Relaxed structures from a DFT study of Si at the coincidence interface of Ir(111) with β-Si3N4(0001)

They can include metastable forms and reference structures, such as a clean host or a free molecule. Learned potentials proposed many of the starting structures, and made any amorphous part.

A periodic cell (Ir124N96Si73), relaxed in r2SCAN with the first 67 atoms held:
293
Lattice="13.5935 0 0 -6.7967 11.7723 0 -0.6622 -0.2067 22.9038" pbc="T T T"
Ir -0.175 1.789 1.442
Ir 5.171 1.795 1.435
Ir 10.735 1.868 1.389
Ir 0.954 4.197 1.37
Ir -2.969 6.338 1.383
Ir -3.002 11.196 1.44
Ir -0.253 11.193 1.434
Ir 9.219 4.051 1.47
Ir 7.773 6.46 1.53
Ir -0.32 6.565 1.455
Ir 2.485 6.605 1.521
Ir 5.256 11.116 1.526
Ir -1.621 4.132 1.635
Ir 3.691 4.161 1.587
Ir 6.486 4.155 1.584
Ir -4.312 8.729 1.578
Ir 1.13 8.877 1.57
Ir 3.842 8.855 1.643
Ir -5.702 11.151 1.582
Ir 2.544 11.29 1.57
Ir 2.469 1.737 1.694
Ir 7.839 1.787 1.68
Ir 5.148 6.513 1.658
Ir 6.515 8.815 1.656
Ir -1.596 8.893 1.679
Si 2.797 -0.15 20.997
N 4.523 0.003 20.964
N 11.264 1.145 21
N 2.027 1.412 20.97
N 6.979 1.462 20.963
Si 5.244 1.575 20.997
N 0.154 5.288 21.009
N 8.917 5.367 21.014
N -2.249 8.92 20.965
N 1.953 9.21 21.017
N 6.962 9.413 21.047
Si -1.275 10.36 20.984
Si -1.239 2.528 21.108
Si 9.57 3.732 21.108
N 4.636 4.958 21.062
Si -1.589 5.54 21.111
Si 5.614 6.447 21.135
Si 2.742 7.613 21.112
Si 5.185 9.518 21.121
N -2.284 3.933 21.216
N 4.514 7.858 21.194
N 8.872 -0.081 22.366
Si 10.645 0.282 22.378
Si 7.887 1.444 22.43
Si 1.595 2.211 22.436
N 4.719 2.359 22.413
N 2.426 3.825 22.381
Si 4.23 4.003 22.446
Si 1.222 5.179 22.379
Si 8.481 6.345 22.387
N 6.786 6.453 22.375
N 2.162 6.594 22.355
N -4.546 8.063 22.375
Si -2.733 8.147 22.429
Si -5.604 9.538 22.435
Si 1.342 10.043 22.408
N -0.333 10.408 22.403
N 4.593 10.528 22.363
N -4.419 10.777 22.409
N -0.151 2.511 22.5
N 9.013 2.805 22.5
N -2.12 6.487 22.5
Ir 11.969 1.022 3.647
Ir 1.069 5.696 3.646
Ir 9.265 5.685 3.648
Ir 3.854 0.969 3.747
Ir 6.486 0.97 3.742
Ir 5.138 3.344 3.747
Ir -4.338 10.387 3.743
Ir 1.1 10.444 3.741
Ir -1.629 10.462 3.745
Ir 1.065 0.989 3.797
Ir 9.264 1.029 3.816
Ir -0.265 3.337 3.784
Ir 2.421 3.342 3.828
Ir 7.893 3.368 3.788
Ir 10.613 3.362 3.807
Ir -1.624 5.695 3.788
Ir 3.768 5.71 3.783
Ir 6.518 5.686 3.792
Ir -2.979 8.027 3.802
Ir 7.898 8.027 3.769
Ir -0.256 8.052 3.771
Ir 2.431 8.077 3.77
Ir 5.16 8.062 3.828
Ir 3.831 10.449 3.766
Ir 6.542 10.417 3.801
Ir 7.889 0.225 5.939
Ir -1.618 7.242 5.939
Ir -3 9.613 5.948
Ir -0.303 0.205 6.003
Ir 2.411 0.213 5.951
Ir 5.161 0.212 6.006
Ir 10.613 0.2 5.987
Ir -1.642 2.543 5.981
Ir 1.07 2.551 6.01
Ir 3.801 2.551 5.985
Ir 6.534 2.56 5.97
Ir 9.251 2.588 6.001
Ir -3.006 4.933 5.99
Ir -0.259 4.903 5.961
Ir 2.441 4.927 5.971
Ir 5.138 4.901 5.973
Ir 7.872 4.934 5.994
Ir -4.377 7.266 5.955
Ir 1.107 7.269 5.975
Ir 3.782 7.282 6.017
Ir 6.513 7.263 6.018
Ir -5.712 9.627 5.981
Ir -0.273 9.636 5.965
Ir 2.432 9.636 5.975
Ir 5.162 9.63 6.034
Ir -0.269 6.477 8.133
Ir -1.629 8.819 8.127
Ir -3.04 11.181 8.094
Ir 2.461 1.746 8.245
Ir 5.18 1.794 8.181
Ir 7.91 1.786 8.179
Ir 10.627 1.785 8.224
Ir -1.621 4.136 8.155
Ir 1.079 4.144 8.191
Ir 3.781 4.133 8.184
Ir 6.516 4.127 8.184
Ir 9.247 4.157 8.224
Ir -3.065 6.532 8.192
Ir 5.132 6.465 8.192
Ir -4.377 8.818 8.233
Ir 1.078 8.828 8.159
Ir 3.756 8.847 8.208
Ir 6.501 8.843 8.229
Ir -5.75 11.228 8.203
Ir -0.23 11.211 8.214
Ir 2.438 11.188 8.171
Ir -0.287 1.748 8.257
Ir 2.409 6.488 8.348
Ir 7.887 6.519 8.267
Ir 5.14 11.166 8.335
Si -1.684 10.384 9.938
Ir -1.698 5.82 10.242
Ir 9.273 0.977 10.316
Ir 2.418 3.359 10.333
Ir -0.27 7.949 10.294
Ir 5.044 7.999 10.334
Ir -4.446 10.441 10.348
Ir 4.023 0.76 10.368
Ir 6.724 1.09 10.415
Ir -0.247 3.254 10.406
Ir 5.156 3.25 10.419
Ir 7.935 3.385 10.424
Ir 10.663 3.412 10.427
Ir 6.508 5.687 10.381
Ir 11.876 0.935 10.481
Ir 1.185 1.049 10.512
Ir 0.952 5.613 10.547
Ir 3.803 5.555 10.487
Ir 9.204 5.797 10.498
Ir 7.833 8.106 10.51
Ir -2.881 8.329 10.534
Ir 6.534 10.42 10.531
Ir 3.662 10.351 10.648
Ir 2.288 8.029 10.687
Ir 0.673 10.374 10.696
N 2.1 9.658 12.013
N 4.49 0.104 12.398
Si 5.22 1.814 12.412
N -2.13 8.946 12.434
N 7.023 9.294 12.356
Si 5.246 9.531 12.426
Si -1.093 10.364 12.42
Si -4.085 11.527 12.433
N 11.608 1.091 12.505
N 1.842 1.248 12.486
N 6.869 1.392 12.505
Si -1.145 2.576 12.494
Si 9.409 3.77 12.461
N -2.367 3.871 12.512
N 0.178 5.421 12.514
N 9.015 5.424 12.517
Si -1.544 5.525 12.49
Si 5.814 6.331 12.474
Si 3.239 6.91 12.508
N 4.786 7.831 12.47
N 4.286 5.412 12.648
N 9.12 0.062 13.708
Si 1.618 10.223 13.707
Si 10.893 0.225 13.786
Si 7.996 1.432 13.787
Si 1.519 2.292 13.811
N 2.235 3.916 13.763
N -4.491 7.9 13.775
Si -2.728 8.072 13.797
Si -5.54 9.303 13.793
N -0.191 2.598 13.938
N 4.72 2.611 13.871
N 8.986 2.884 13.883
Si 3.946 4.183 13.875
Si 1.185 5.34 13.869
Si 8.444 6.281 13.865
N -2.054 6.436 13.887
N 6.683 6.354 13.945
N 2.265 6.75 13.918
N -0.146 10.342 13.869
N 4.776 10.362 13.871
N -4.508 10.694 13.893
N 4.552 0.026 15.214
N 4.55 7.849 15.249
N 2.072 9.317 15.188
N 11.358 1.058 15.276
N 2.034 1.448 15.277
N 7.022 1.459 15.266
Si 5.261 1.663 15.265
Si -1.222 2.515 15.323
Si 9.554 3.755 15.304
N -2.274 3.94 15.285
N 4.53 4.996 15.323
N 0.21 5.395 15.321
N 8.874 5.386 15.319
Si -1.555 5.567 15.317
Si 5.598 6.411 15.326
Si 2.773 7.688 15.281
N -2.225 8.905 15.273
N 7.037 9.299 15.252
Si 5.276 9.476 15.289
Si -1.195 10.349 15.273
Si -4.019 11.606 15.284
N 9.071 0.014 16.678
Si 10.838 0.196 16.699
Si 8.019 1.449 16.697
Si 1.543 2.323 16.711
N 4.772 2.515 16.716
N 9.05 2.897 16.743
N 2.265 3.95 16.721
Si 4.032 4.13 16.746
Si 1.221 5.391 16.734
Si 8.35 6.242 16.739
N 2.246 6.848 16.731
N -4.528 7.866 16.715
Si -2.761 8.052 16.703
Si -5.573 9.298 16.706
Si 1.562 10.164 16.664
N -0.207 10.326 16.706
N 4.775 10.346 16.724
N -4.542 10.747 16.715
N -0.227 2.493 16.76
N -2.036 6.431 16.754
N 6.578 6.408 16.766
N 4.531 0.01 18.12
N 11.339 1.047 18.149
N 2.021 1.45 18.148
N 7.026 1.465 18.137
Si 5.252 1.634 18.143
N -2.254 8.897 18.143
N 2.034 9.296 18.127
Si -1.217 10.346 18.134
Si -4.035 11.599 18.148
Si -1.228 2.498 18.193
Si 9.557 3.752 18.19
N -2.27 3.935 18.212
N 4.544 4.982 18.188
N 0.22 5.399 18.168
N 8.819 5.366 18.175
Si -1.549 5.559 18.193
Si 5.576 6.431 18.204
Si 2.765 7.677 18.179
N 4.529 7.862 18.195
N 7.015 9.318 18.153
Si 5.244 9.485 18.179
N 9.058 0.004 19.616
Si 10.824 0.196 19.582
Si 8.019 1.45 19.573
Si 1.526 2.321 19.582
N -0.246 2.485 19.64
N 4.755 2.498 19.58
N 9.047 2.9 19.633
N 2.261 3.945 19.643
Si 4.043 4.121 19.621
Si 1.207 5.38 19.599
Si 8.327 6.233 19.604
N -2.04 6.417 19.637
N 6.568 6.432 19.637
N 2.258 6.807 19.61
N -4.553 7.862 19.634
Si -2.779 8.035 19.573
Si -5.6 9.314 19.604
Si 1.531 10.146 19.574
N -0.228 10.334 19.568
N 4.737 10.347 19.612
N -4.548 10.739 19.578

A periodic cell (Ir125N96Si73), relaxed in r2SCAN with the first 67 atoms held:
294
Lattice="13.5935 0 0 -6.7967 11.7723 0 -0.6622 -0.2067 22.9038" pbc="T T T"
Ir -0.175 1.789 1.442
Ir 5.171 1.795 1.435
Ir 10.735 1.868 1.389
Ir 0.954 4.197 1.37
Ir -2.969 6.338 1.383
Ir -3.002 11.196 1.44
Ir -0.253 11.193 1.434
Ir 9.219 4.051 1.47
Ir 7.773 6.46 1.53
Ir -0.32 6.565 1.455
Ir 2.485 6.605 1.521
Ir 5.256 11.116 1.526
Ir -1.621 4.132 1.635
Ir 3.691 4.161 1.587
Ir 6.486 4.155 1.584
Ir -4.312 8.729 1.578
Ir 1.13 8.877 1.57
Ir 3.842 8.855 1.643
Ir -5.702 11.151 1.582
Ir 2.544 11.29 1.57
Ir 2.469 1.737 1.694
Ir 7.839 1.787 1.68
Ir 5.148 6.513 1.658
Ir 6.515 8.815 1.656
Ir -1.596 8.893 1.679
Si 2.797 -0.15 20.997
N 4.523 0.003 20.964
N 11.264 1.145 21
N 2.027 1.412 20.97
N 6.979 1.462 20.963
Si 5.244 1.575 20.997
N 0.154 5.288 21.009
N 8.917 5.367 21.014
N -2.249 8.92 20.965
N 1.953 9.21 21.017
N 6.962 9.413 21.047
Si -1.275 10.36 20.984
Si -1.239 2.528 21.108
Si 9.57 3.732 21.108
N 4.636 4.958 21.062
Si -1.589 5.54 21.111
Si 5.614 6.447 21.135
Si 2.742 7.613 21.112
Si 5.185 9.518 21.121
N -2.284 3.933 21.216
N 4.514 7.858 21.194
N 8.872 -0.081 22.366
Si 10.645 0.282 22.378
Si 7.887 1.444 22.43
Si 1.595 2.211 22.436
N 4.719 2.359 22.413
N 2.426 3.825 22.381
Si 4.23 4.003 22.446
Si 1.222 5.179 22.379
Si 8.481 6.345 22.387
N 6.786 6.453 22.375
N 2.162 6.594 22.355
N -4.546 8.063 22.375
Si -2.733 8.147 22.429
Si -5.604 9.538 22.435
Si 1.342 10.043 22.408
N -0.333 10.408 22.403
N 4.593 10.528 22.363
N -4.419 10.777 22.409
N -0.151 2.511 22.5
N 9.013 2.805 22.5
N -2.12 6.487 22.5
Ir 11.985 1.024 3.635
Ir 1.075 5.691 3.633
Ir 9.281 5.683 3.641
Ir 3.867 0.969 3.733
Ir 6.501 0.971 3.744
Ir 5.15 3.343 3.746
Ir -4.323 10.392 3.735
Ir 1.114 10.441 3.74
Ir -1.617 10.468 3.732
Ir 1.077 0.989 3.795
Ir 9.284 1.031 3.803
Ir -0.256 3.343 3.783
Ir 2.43 3.342 3.825
Ir 7.91 3.364 3.783
Ir 10.625 3.36 3.803
Ir -1.609 5.694 3.783
Ir 3.777 5.71 3.782
Ir 6.529 5.677 3.783
Ir -2.961 8.032 3.801
Ir -0.246 8.044 3.768
Ir 7.91 8.027 3.758
Ir 2.44 8.074 3.771
Ir 5.17 8.059 3.818
Ir 6.554 10.418 3.8
Ir 3.84 10.452 3.758
Ir 7.908 0.219 5.929
Ir -4.349 7.257 5.928
Ir -2.981 9.623 5.945
Ir -0.259 9.629 5.944
Ir -0.274 0.195 6.001
Ir 2.445 0.211 5.972
Ir 5.173 0.216 5.982
Ir 10.634 0.191 5.985
Ir -1.618 2.538 5.973
Ir 1.083 2.553 6.007
Ir 3.82 2.558 5.959
Ir 6.549 2.562 5.968
Ir 9.266 2.579 5.988
Ir -2.982 4.927 5.974
Ir -0.239 4.91 5.971
Ir 2.454 4.928 5.964
Ir 5.154 4.901 5.973
Ir 7.892 4.93 5.983
Ir -1.6 7.255 5.952
Ir 1.13 7.271 5.973
Ir 3.805 7.273 6.006
Ir 6.532 7.252 5.985
Ir -5.686 9.624 5.968
Ir 2.462 9.631 5.972
Ir 5.186 9.624 6.012
Ir -0.244 6.483 8.135
Ir -1.616 8.817 8.115
Ir 1.099 8.831 8.142
Ir -2.966 11.176 8.125
Ir -0.185 11.245 8.142
Ir -0.261 1.756 8.218
Ir 2.5 1.754 8.198
Ir 5.196 1.78 8.172
Ir 7.918 1.788 8.174
Ir 10.64 1.79 8.193
Ir -1.603 4.136 8.15
Ir 1.103 4.143 8.2
Ir 3.807 4.13 8.175
Ir 6.547 4.123 8.183
Ir 9.272 4.139 8.21
Ir -3.024 6.517 8.182
Ir 5.159 6.46 8.188
Ir 7.914 6.474 8.181
Ir -4.324 8.822 8.172
Ir 3.805 8.822 8.194
Ir 6.529 8.808 8.189
Ir -5.692 11.191 8.191
Ir 2.481 11.193 8.156
Ir 2.427 6.483 8.349
Ir 5.17 11.153 8.28
Ir -1.663 5.799 10.243
Ir -1.49 10.413 10.172
Ir 9.298 0.996 10.323
Ir 2.465 3.323 10.333
Ir -0.275 8.018 10.289
Ir 7.947 8.038 10.323
Ir 1.15 10.383 10.349
Ir 3.9 0.917 10.415
Ir 11.902 0.925 10.441
Ir 1.167 1.042 10.437
Ir 6.708 0.981 10.429
Ir -0.227 3.269 10.411
Ir 5.217 3.284 10.404
Ir 7.957 3.356 10.417
Ir 10.695 3.377 10.432
Ir 6.55 5.689 10.39
Ir 5.15 8.013 10.365
Ir -4.328 10.406 10.36
Ir 3.821 5.563 10.466
Ir 9.225 5.773 10.475
Ir 6.595 10.328 10.454
Ir 0.975 5.619 10.58
Ir -2.922 8.196 10.569
Ir 2.332 7.992 10.666
Ir 3.78 10.353 10.686
N 2.145 9.663 11.972
Si -0.103 0.066 12.281
Si 5.177 1.864 12.397
Si 9.332 3.781 12.433
Si -1.416 10.392 12.43
N 4.311 0.237 12.515
N 6.797 1.34 12.504
Si -1.12 2.694 12.498
N -2.429 3.844 12.538
N 0.119 5.441 12.537
N 8.999 5.444 12.53
Si -1.606 5.547 12.498
Si 5.792 6.306 12.46
Si 3.238 6.906 12.507
N 4.823 7.854 12.521
N -2.34 8.921 12.492
Si 5.021 9.585 12.525
Si -4.128 11.432 12.46
N 1.401 0.964 12.649
N 4.258 5.415 12.646
N 11.971 0.932 12.656
N 6.75 10.079 12.693
Si 1.549 10.239 13.64
N 9.073 0.103 13.665
N 2.199 3.879 13.735
Si 7.932 1.458 13.767
N -4.665 7.929 13.774
Si -2.87 8.056 13.836
N -0.243 10.347 13.751
Si 10.82 0.217 13.887
Si 1.437 2.298 13.896
N 4.708 2.644 13.88
N 8.933 2.899 13.875
Si 3.915 4.192 13.876
Si 1.14 5.338 13.864
Si 8.36 6.272 13.859
N -2.142 6.44 13.907
N 2.244 6.729 13.912
Si -5.642 9.381 13.902
N -0.236 2.693 14.004
N 6.614 6.324 13.957
N 4.515 10.328 14.014
N -4.49 10.654 13.977
N 1.969 9.315 15.146
N 4.532 0.033 15.232
Si -1.232 10.338 15.236
N 11.314 1.084 15.319
N 1.999 1.441 15.308
N 6.989 1.466 15.263
Si 5.234 1.677 15.265
Si 9.499 3.772 15.298
N -2.33 3.961 15.309
N 4.47 5.003 15.332
N 0.172 5.407 15.325
N 8.822 5.399 15.319
Si -1.601 5.584 15.326
Si 5.54 6.409 15.337
Si 2.704 7.691 15.271
N 4.484 7.846 15.283
N -2.292 8.904 15.281
N 6.943 9.333 15.328
Si -4.021 11.601 15.331
Si -1.277 2.56 15.371
Si 5.17 9.468 15.37
Si 1.517 10.162 16.642
N 9.033 0.016 16.665
Si 10.79 0.205 16.745
Si 7.987 1.457 16.691
Si 1.511 2.332 16.744
N 4.741 2.52 16.719
N 9.016 2.904 16.739
N 2.227 3.955 16.721
Si 1.182 5.401 16.736
Si 8.308 6.248 16.741
N 2.2 6.857 16.729
N -4.569 7.876 16.719
Si -2.797 8.06 16.721
N -0.246 10.322 16.674
N -4.574 10.749 16.747
N -0.259 2.5 16.784
Si 3.996 4.133 16.755
N -2.068 6.442 16.768
N 6.537 6.414 16.767
Si -5.615 9.306 16.752
N 4.716 10.356 16.789
N 4.51 0.015 18.121
N 7.005 1.466 18.136
Si 5.232 1.638 18.145
N -2.276 8.903 18.149
N 2.005 9.3 18.109
Si -1.24 10.35 18.125
N 11.31 1.059 18.172
N 2.004 1.454 18.162
Si -1.253 2.506 18.218
Si 9.533 3.756 18.188
N -2.294 3.94 18.219
N 4.519 4.985 18.191
N 0.196 5.401 18.174
N 8.795 5.37 18.171
Si -1.572 5.564 18.201
Si 5.55 6.434 18.213
Si 2.736 7.682 18.175
N 4.503 7.864 18.207
N 6.986 9.322 18.188
Si 5.216 9.484 18.218
Si -4.052 11.603 18.168
N 9.044 0.003 19.61
Si 10.806 0.198 19.601
Si 8.007 1.452 19.571
Si 1.518 2.327 19.596
N -0.253 2.488 19.645
N 4.744 2.501 19.582
N 9.035 2.902 19.63
N 2.25 3.949 19.642
Si 4.033 4.122 19.629
Si 1.196 5.384 19.601
Si 8.317 6.232 19.608
N -2.051 6.42 19.642
N 6.558 6.433 19.633
N 2.243 6.812 19.607
N -4.561 7.861 19.634
Si -2.788 8.037 19.582
Si -5.606 9.312 19.62
Si 1.518 10.144 19.57
N -0.24 10.334 19.554
N 4.718 10.351 19.634
N -4.557 10.738 19.588

A slab (Ir125N96Si73), relaxed in r2SCAN with the first 67 atoms held:
294
Lattice="13.5935 0 0 -6.7967 11.7723 0 0 0 34.08" pbc="T T F"
N 4.512 0.007 15.265
N 11.263 1.143 15.309
N 2.021 1.412 15.267
N 6.974 1.462 15.267
Si 5.238 1.579 15.294
N 4.63 4.959 15.343
N 0.153 5.286 15.309
N 8.916 5.365 15.309
N -2.256 8.92 15.267
N 1.944 9.202 15.343
N 6.962 9.406 15.343
Si -1.286 10.365 15.294
Si -4.009 11.622 15.294
Si -1.24 2.526 15.41
Si 9.57 3.73 15.41
Si -1.59 5.539 15.41
Si 5.612 6.444 15.424
Si 2.74 7.608 15.424
Si 5.184 9.514 15.424
N 11.308 3.931 15.517
N 4.512 7.856 15.495
Si 10.638 0.276 16.682
Si 7.883 1.437 16.733
Si 1.588 2.211 16.733
N 4.718 2.366 16.71
N 2.419 3.825 16.675
Si 4.221 4.007 16.731
Si 1.216 5.178 16.682
Si 8.479 6.34 16.682
N 6.784 6.451 16.665
N 2.16 6.59 16.665
N -4.545 8.058 16.675
Si -2.731 8.146 16.733
Si 7.99 9.528 16.731
Si 1.325 10.032 16.731
N -0.345 10.422 16.71
N 4.593 10.525 16.665
N -4.431 10.778 16.71
N 2.068 11.683 16.675
N -0.155 2.509 16.801
N 9.012 2.798 16.801
N -2.118 6.487 16.801
Ir 4.514 1.592 18.641
Ir 10.074 1.666 18.585
Ir 0.295 3.995 18.585
Ir 9.963 6.134 18.585
Ir -3.658 10.989 18.641
Ir -0.913 10.986 18.641
Ir -0.835 1.588 18.661
Ir 8.554 3.848 18.661
Ir 7.115 6.255 18.73
Ir -0.98 6.359 18.661
Ir 1.825 6.401 18.73
Ir 4.596 10.91 18.73
Ir 11.308 3.931 18.84
Ir 3.032 3.961 18.783
Ir 5.827 3.951 18.783
Ir 8.624 8.521 18.783
Ir 0.473 8.669 18.783
Ir 7.236 10.947 18.783
Ir 1.879 11.084 18.783
Ir 1.815 1.53 18.889
Ir 7.179 1.582 18.889
Ir 4.49 6.31 18.857
Ir 3.184 8.647 18.857
Ir 5.862 8.61 18.857
Ir -2.255 8.682 18.889
N 4.512 0.007 6.501
N 11.309 3.931 6.519
N 4.512 7.855 6.52
N 11.292 1.085 6.722
N 2.057 1.449 6.714
N 6.988 1.411 6.714
N 4.492 5.014 6.718
N 0.189 5.34 6.722
N 8.852 5.369 6.722
N -2.307 8.933 6.714
N 2.061 9.293 6.718
N 6.983 9.259 6.718
Si 2.811 0.053 6.942
Si 5.403 1.457 6.942
Si -1.474 10.283 6.942
Si 12.12 2.436 6.958
Si 9.609 3.976 6.958
Si -1.396 5.381 6.958
Si 5.325 6.362 6.957
Si 2.812 7.898 6.957
Si 5.399 9.306 6.957
N 9.045 0.006 8.085
Si 10.8 0.193 8.063
Si 8.006 1.433 8.056
Si 1.53 2.321 8.056
N 4.709 2.465 8.139
N 2.246 3.933 8.084
Si 4.002 4.121 8.058
Si 1.207 5.36 8.063
Si 8.326 6.241 8.063
N 9.041 7.854 8.084
Si -2.797 8.04 8.056
Si 8.001 9.281 8.058
Si 1.533 10.165 8.058
N -0.255 10.379 8.139
N -4.512 10.721 8.139
N -0.256 2.537 8.157
N 9.087 2.872 8.157
N -2.092 6.385 8.157
N 6.541 6.459 8.157
N 2.288 6.797 8.157
N 4.707 10.31 8.157
N 4.512 0.007 9.529
N 11.335 1.014 9.582
N 1.973 1.447 9.571
N 7.028 1.486 9.571
Si 5.262 1.638 9.603
Si -1.248 2.469 9.625
Si 9.524 3.765 9.625
N 11.309 3.931 9.559
N 4.535 4.943 9.579
N 0.229 5.412 9.582
N 8.769 5.367 9.582
Si -1.536 5.56 9.625
Si 5.549 6.394 9.624
Si 2.728 7.689 9.624
N 4.512 7.855 9.558
N -2.263 8.861 9.571
N 1.978 9.292 9.579
N 7.023 9.331 9.579
Si 5.26 9.484 9.625
Si -1.247 10.314 9.603
Si -4.072 11.614 9.603
N 9.046 0.005 11.026
Si 10.808 0.187 11.016
Si 8.009 1.441 11.006
Si 1.522 2.318 11.005
N -0.25 2.49 11.048
N 4.749 2.501 11.02
N 9.043 2.89 11.048
N 2.247 3.935 11.026
Si 4.01 4.12 11.016
Si 1.208 5.37 11.016
Si 8.316 6.237 11.016
N -2.054 6.414 11.048
N 6.546 6.411 11.047
N 2.244 6.816 11.047
N 9.04 7.854 11.026
Si -2.792 8.035 11.005
Si 7.998 9.288 11.016
Si 1.528 10.158 11.016
N -0.244 10.328 11.02
N 4.746 10.34 11.047
N -4.563 10.738 11.02
N 4.512 0.007 12.428
N 2 1.443 12.445
N 7.012 1.465 12.445
N -2.273 8.886 12.445
N 11.325 1.044 12.459
Si 5.238 1.629 12.451
Si -1.246 2.492 12.494
Si 9.543 3.751 12.494
N 11.309 3.931 12.508
N 4.529 4.974 12.465
N 0.208 5.39 12.459
N 8.799 5.361 12.459
Si -1.558 5.55 12.494
Si 5.557 6.423 12.495
Si 2.749 7.667 12.495
N 4.512 7.855 12.501
N 2.008 9.281 12.465
N 6.999 9.311 12.465
Si 5.23 9.476 12.495
Si -1.243 10.34 12.451
Si -4.052 11.598 12.451
Si 10.815 0.194 13.895
Si 8.011 1.446 13.879
Si 1.517 2.318 13.879
N -0.255 2.484 13.935
N 4.743 2.499 13.879
N 9.041 2.897 13.935
N 2.251 3.941 13.936
Si 4.031 4.121 13.905
Si 1.199 5.372 13.895
Si 8.319 6.228 13.895
N -2.047 6.413 13.935
N 6.559 6.425 13.922
N 2.25 6.797 13.922
N 9.033 7.855 13.936
Si -2.789 8.03 13.879
Si 7.987 9.306 13.905
Si 1.518 10.139 13.905
N -0.243 10.334 13.878
N 4.727 10.344 13.922
N -4.558 10.734 13.879
N 2.252 11.771 13.936
Ir 11.317 0.82 20.842
Ir 0.403 5.487 20.843
Ir 8.611 5.475 20.84
Ir 0.424 0.787 20.997
Ir 3.197 0.765 20.951
Ir 5.828 0.762 20.951
Ir 8.602 0.817 21.022
Ir -0.928 3.136 21.004
Ir 1.762 3.136 21.021
Ir 4.482 3.135 20.957
Ir 9.948 3.148 21.004
Ir 7.237 3.154 20.996
Ir -2.279 5.495 21.005
Ir 3.112 5.493 20.97
Ir 5.866 5.466 20.985
Ir -3.625 7.825 21.02
Ir -0.918 7.84 20.997
Ir 7.253 7.818 20.97
Ir 1.772 7.87 20.983
Ir 4.511 7.851 21.019
Ir -4.985 10.19 20.955
Ir 0.443 10.232 20.954
Ir 3.171 10.243 20.971
Ir 5.9 10.218 20.984
Ir -2.285 10.258 20.953
Ir 4.511 0.004 23.218
Ir 7.229 0.009 23.179
Ir 9.956 -0.001 23.189
Ir 0.419 2.352 23.206
Ir 3.152 2.355 23.181
Ir 5.872 2.363 23.191
Ir 8.591 2.371 23.204
Ir 11.3 2.352 23.181
Ir -0.92 4.712 23.18
Ir 1.792 4.72 23.189
Ir 4.502 4.71 23.182
Ir 7.219 4.724 23.199
Ir 9.948 4.72 23.189
Ir -2.273 7.059 23.203
Ir 0.449 7.068 23.196
Ir 3.142 7.074 23.193
Ir 5.869 7.054 23.192
Ir 8.582 7.062 23.194
Ir -3.637 9.415 23.174
Ir -0.922 9.421 23.196
Ir 1.795 9.437 23.183
Ir 4.528 9.426 23.193
Ir 7.242 9.409 23.182
Ir -5.006 11.769 23.198
Ir 5.866 11.764 23.195
Ir 1.791 1.569 25.417
Ir 4.497 1.579 25.392
Ir 7.228 1.576 25.41
Ir 9.953 1.579 25.39
Ir 12.675 1.58 25.404
Ir 0.427 3.916 25.396
Ir 3.143 3.915 25.396
Ir 5.869 3.928 25.402
Ir 8.589 3.933 25.399
Ir 11.309 3.926 25.404
Ir -0.92 6.28 25.402
Ir 1.788 6.278 25.401
Ir 4.509 6.281 25.401
Ir 7.234 6.279 25.401
Ir 9.952 6.277 25.39
Ir -2.28 8.639 25.411
Ir 0.435 8.636 25.396
Ir 3.154 8.639 25.396
Ir 5.874 8.638 25.4
Ir 8.597 8.631 25.396
Ir -3.649 10.994 25.394
Ir -0.927 11 25.387
Ir 1.797 11.001 25.392
Ir 4.517 10.999 25.4
Ir 7.238 10.996 25.402
Ir 0.353 0.741 27.647
Ir 3.24 0.738 27.646
Ir 5.885 0.786 27.579
Ir 8.59 0.794 27.571
Ir 11.29 0.785 27.577
Ir 7.235 3.141 27.577
Ir 9.947 3.145 27.576
Ir -0.956 3.16 27.573
Ir 1.79 3.23 27.64
Ir 4.537 3.158 27.558
Ir -2.287 5.496 27.574
Ir 0.431 5.506 27.575
Ir 3.157 5.508 27.568
Ir 5.874 5.498 27.573
Ir 8.591 5.503 27.571
Ir -3.635 7.845 27.571
Ir 7.228 7.842 27.567
Ir -0.925 7.856 27.576
Ir 1.789 7.858 27.57
Ir 4.512 7.853 27.573
Ir -5.005 10.179 27.556
Ir -2.278 10.197 27.578
Ir 0.443 10.201 27.555
Ir 3.149 10.205 27.564
Ir 5.869 10.197 27.575
Si 1.797 1.569 29.295
